Relaxed surfaces of Y2Co3Si5 (C2/c)

Miller indices refer to the conventional cell with roughly a = 10.7 Å, b = 11.4 Å, c = 5.5 Å, beta = 118.7°. A slab's termination, or an adsorbate's site, needn't be the most stable one. Unless it was free, the lattice is the bulk crystal's, which may come from another functional.

A (001) slab (18 Co, 30 Si and 12 Y atoms, net moment 2.4 μB), relaxed in r2SCAN:
60
Lattice="7.8023 0 0 -0.4589 7.7888 0 0 0 28.5258" pbc="T T F"
Si 5.443 7.569 7.845
Co 1.1 3.412 7.856
Si 6.692 3.771 8.109
Y 4.158 2.202 8.226
Y 0.247 6.359 8.327
Si 3.199 7.066 8.332
Co 5.074 5.388 8.424
Si 1.386 1.363 8.455
Si 2.857 4.71 8.467
Co 6.989 1.557 8.719
Co 2.557 0.41 10.1
Si 6.314 5.015 10.273
Si 0.335 0.604 10.609
Si 6.051 2.583 10.593
Y 1.088 3.431 10.568
Co 4.075 4.392 10.635
Si 2.38 6.038 10.6
Y 4.95 7.467 10.768
Si 3.614 2.177 11.091
Co 0.213 6.219 11.228
Co 7.175 1.627 12.425
Si 3.722 5.595 12.635
Y 2.414 0.324 13
Si 5.022 1.727 13.067
Co 3.258 3.373 13.065
Y 6.258 4.408 13.14
Si 1.294 5.239 13.067
Si 6.992 7.229 13.056
Si 1.053 2.783 13.466
Co 4.799 7.349 13.647
Co 0.273 6.307 14.879
Si 4.478 3.084 15.06
Y 7.076 1.458 15.386
Si 4.237 0.628 15.459
Co 2.273 2.494 15.46
Si 0.51 4.14 15.459
Y 3.118 5.543 15.525
Si 5.883 6.426 15.469
Si 1.809 0.272 15.891
Co 6.159 4.24 16.1
Co 4.86 7.436 17.298
Si 1.917 3.69 17.435
Y 0.123 6.189 17.757
Co 1.456 1.475 17.891
Si 7.282 3.283 17.933
Si 5.196 5.263 17.917
Si 2.693 7.618 17.926
Y 4.443 2.435 17.957
Si 7.02 0.851 18.253
Co 2.975 5.457 18.426
Co 6.345 4.31 19.806
Co 0.458 0.479 20.101
Si 2.674 1.157 20.059
Si 4.145 4.504 20.071
Si 1.874 6.59 20.194
Y 4.826 7.297 20.199
Y 1.373 3.665 20.3
Si 6.642 2.096 20.417
Co 4.432 2.455 20.67
Si 7.432 6.087 20.681

A (20-1) slab (18 Co, 30 Si and 12 Y atoms, net moment 2.6 μB), relaxed in r2SCAN:
60
Lattice="7.923 0 0 -0.2124 7.9201 0 0 0 28.6148" pbc="T T F"
Si 1.194 3.001 7.948
Co 5.294 7.634 7.975
Si 5.108 1.95 8.241
Y 6.63 4.627 8.335
Y 2.512 0.447 8.481
Co 3.381 3.522 8.521
Si 1.691 5.246 8.487
Si 7.388 7.497 8.528
Si 4.047 5.799 8.608
Co 7.372 1.79 8.79
Co 0.469 6.322 10.135
Si 3.837 2.291 10.36
Y 5.297 7.659 10.648
Si 0.428 0.679 10.678
Si 6.286 2.673 10.656
Co 4.432 4.57 10.71
Si 2.669 6.239 10.709
Y 1.312 3.5 10.885
Si 6.653 5.157 11.196
Co 2.663 0.531 11.32
Co 7.189 1.523 12.433
Si 3.223 4.905 12.695
Y 0.557 6.549 13.036
Si 1.51 1.572 13.128
Si 7.27 3.705 13.121
Co 5.412 5.526 13.119
Si 3.489 7.366 13.118
Y 4.469 2.405 13.204
Si 5.935 7.754 13.552
Co 1.559 3.805 13.784
Co 2.489 0.353 14.831
Si 5.824 4.324 15.063
Y 7.501 1.753 15.411
Si 4.701 0.453 15.494
Si 2.538 2.586 15.487
Si 0.347 4.712 15.497
Co 6.347 6.552 15.496
Y 3.278 5.529 15.579
Si 0.613 7.173 15.92
Co 4.781 2.635 16.182
Co 1.384 3.627 17.295
Si 5.105 6.921 17.419
Y 2.736 0.657 17.73
Si 3.62 3.479 17.937
Si 1.167 5.839 17.906
Co 7.327 7.508 17.905
Si 5.685 1.485 17.958
Y 6.461 4.419 17.967
Si 0.211 1.866 18.255
Co 3.366 5.756 18.479
Co 4.598 2.367 19.825
Si 7.712 6.279 20.007
Co 0.667 0.636 20.094
Y 1.536 3.71 20.134
Si 4.371 4.581 20.087
Si 2.145 6.831 20.127
Y 5.128 7.45 20.28
Si 6.863 2.208 20.374
Co 6.464 4.444 20.64
Si 2.854 1.157 20.667

A (11-1) slab (18 Co, 30 Si and 12 Y atoms, net moment 3.5 μB), relaxed in r2SCAN:
60
Lattice="7.8023 0 0 -2.2709 7.5905 0 0 0 29.9472" pbc="T T F"
Si 3.296 3.294 7.923
Si 2.683 7.31 8.118
Y 0.318 2.714 8.279
Co 2.064 5.206 8.463
Si 0.024 5.995 8.785
Co 4.943 1.828 8.862
Y 4.99 5.173 9.338
Si 2.791 1.473 9.398
Co 1.108 0.069 9.597
Si 6.752 0.532 9.67
Si 2.368 3.89 10.223
Si 6.255 2.858 10.484
Co 0.185 4.379 10.52
Y 1.97 7.022 10.851
Co 4.062 2.642 11.239
Si -0.818 6.336 11.338
Co 4.784 6.868 11.656
Y 1.066 1.796 11.82
Si 3.737 4.847 12.011
Si 6.033 1.24 12.41
Si 1.29 4.791 12.582
Si 3.597 1.211 13.005
Y 6.26 4.205 13.147
Co 0.277 6.774 13.331
Si -1.914 7.261 13.659
Co 3.258 3.387 13.758
Y 3.132 6.624 14.296
Co 7.169 1.621 14.438
Si 1.051 3.169 14.458
Si 5.009 2.111 14.808
Si 0.523 5.48 15.14
Si 4.481 4.422 15.49
Co -1.637 5.969 15.509
Y 2.399 0.967 15.651
Co 2.273 4.204 16.189
Si 7.445 0.329 16.288
Co 5.254 0.817 16.616
Y -0.729 3.386 16.8
Si 1.935 6.38 16.942
Si 4.241 2.8 17.365
Si -0.502 6.35 17.537
Si 1.795 2.744 17.936
Y 4.466 5.794 18.127
Co 0.748 0.723 18.291
Si 6.349 1.255 18.609
Co 1.469 4.948 18.708
Y 3.562 0.568 19.096
Co 5.347 3.212 19.427
Si -0.723 4.733 19.463
Si 3.163 3.7 19.724
Si -1.22 7.058 20.277
Co 4.423 7.521 20.35
Si 2.741 6.118 20.549
Y 0.542 2.417 20.609
Co 0.589 5.762 21.085
Si 5.507 1.596 21.162
Co 3.468 2.384 21.484
Y 5.214 4.876 21.668
Si 2.849 0.281 21.829
Si 2.235 4.296 22.024
